Relaxed structures: Pm-3n Nb3Te(110) on Fm-3m Cu(100)

1 cell of Nb3Te(110) on 6 of Cu(100), with [001] along [011]; the film is strained by +1.9% and −3.9% in the plane and +0.7% along its normal. The learned potential PET-MAD placed the film on the substrate, for up to three pairs of terminations. DFT then relaxed up to 6 Å on each side of the interface, with the rest of the substrate held and the rest of the film rigid, and the same atoms of each slab alone.

The interface (42 Cu, 24 Nb and 8 Te atoms), relaxed in r2SCAN+rVV10:
74
Lattice="5.0479 0 0 0 7.5718 0 0 0 40.32" pbc="T T F"
Cu 0 2.523 7.057
Cu 2.524 2.523 7.057
Cu 0 5.047 7.057
Cu 2.524 5.047 7.057
Cu 0 7.57 7.057
Cu 2.524 7.57 7.057
Cu 1.261 1.261 8.775
Cu 3.785 1.261 8.775
Cu 1.261 3.784 8.775
Cu 3.785 3.784 8.775
Cu 1.261 6.308 8.775
Cu 3.785 6.308 8.775
Cu 0.001 0.001 10.553
Cu 2.525 0.001 10.553
Cu 0.001 2.525 10.553
Cu 2.525 2.525 10.553
Cu 0.001 5.049 10.553
Cu 2.525 5.049 10.553
Cu 1.262 1.262 12.307
Cu 3.786 1.262 12.307
Cu 1.262 3.786 12.307
Cu 3.786 3.786 12.307
Cu 1.262 6.31 12.307
Cu 3.786 6.31 12.307
Cu 0 2.517 14.021
Cu 2.524 2.517 14.021
Cu 0.001 5.056 14.022
Cu 2.523 5.056 14.022
Cu 0 0.001 14.282
Cu 2.522 0.001 14.282
Cu 1.261 1.605 15.946
Cu 3.785 1.596 15.937
Cu 1.261 5.976 15.943
Cu 3.785 5.976 15.941
Cu 2.524 3.787 16.077
Cu 5.043 3.787 16.077
Cu 2.523 0.004 17.267
Cu 5.046 0.004 17.267
Cu 1.26 3.166 18.012
Cu 3.783 4.438 18.009
Cu 3.784 1.928 18.49
Cu 1.26 5.672 18.499
Nb 1.26 0.994 19.389
Nb 3.784 6.605 19.394
Nb 2.522 3.801 20.329
Nb 5.045 3.8 20.329
Nb 3.784 0.921 21.162
Nb 1.26 6.682 21.163
Te 1.26 1.908 22.155
Te 3.784 5.694 22.156
Nb 3.784 2.856 23.077
Nb 1.26 4.747 23.078
Nb 2.522 0.016 24.024
Nb 5.046 0.015 24.025
Nb 1.259 2.866 24.948
Nb 3.785 4.737 24.949
Te 3.783 1.908 25.888
Te 1.261 5.694 25.888
Nb 1.259 0.949 26.829
Nb 3.785 6.655 26.828
Nb 2.52 3.801 27.756
Nb 5.045 3.802 27.759
Nb 3.784 0.95 28.693
Nb 1.26 6.653 28.692
Te 1.261 1.917 29.603
Te 3.784 5.69 29.601
Nb 3.784 2.9 30.582
Nb 1.26 4.708 30.583
Nb 2.522 0.017 31.425
Nb 5.045 0.015 31.424
Nb 1.259 2.803 32.353
Nb 3.782 4.806 32.353
Te 3.781 1.889 33.364
Te 1.258 5.714 33.369

The strained slab of Pm-3n Nb3Te(110) alone (24 Nb and 8 Te atoms), relaxed in r2SCAN+rVV10:
32
Lattice="5.0479 0 0 0 7.5718 0 0 0 26.88" pbc="T T F"
Nb 1.257 1.175 6.506
Nb 3.781 6.434 6.506
Nb 2.521 3.804 7.402
Nb 5.045 3.804 7.402
Nb 3.782 0.895 8.026
Nb 1.259 6.714 8.026
Te 1.258 1.902 9.213
Te 3.783 5.706 9.213
Nb 3.783 2.845 10.047
Nb 1.259 4.764 10.047
Nb 2.521 0.018 11.022
Nb 5.045 0.017 11.022
Nb 1.258 2.868 11.955
Nb 3.784 4.739 11.956
Te 3.782 1.911 12.894
Te 1.261 5.697 12.895
Nb 1.258 0.951 13.835
Nb 3.784 6.657 13.835
Nb 2.52 3.804 14.763
Nb 5.044 3.804 14.766
Nb 3.783 0.952 15.7
Nb 1.259 6.655 15.698
Te 1.26 1.919 16.61
Te 3.783 5.692 16.608
Nb 3.783 2.902 17.588
Nb 1.259 4.711 17.59
Nb 2.522 0.019 18.432
Nb 5.045 0.018 18.431
Nb 1.258 2.806 19.36
Nb 3.781 4.809 19.359
Te 3.781 1.892 20.371
Te 1.257 5.717 20.375
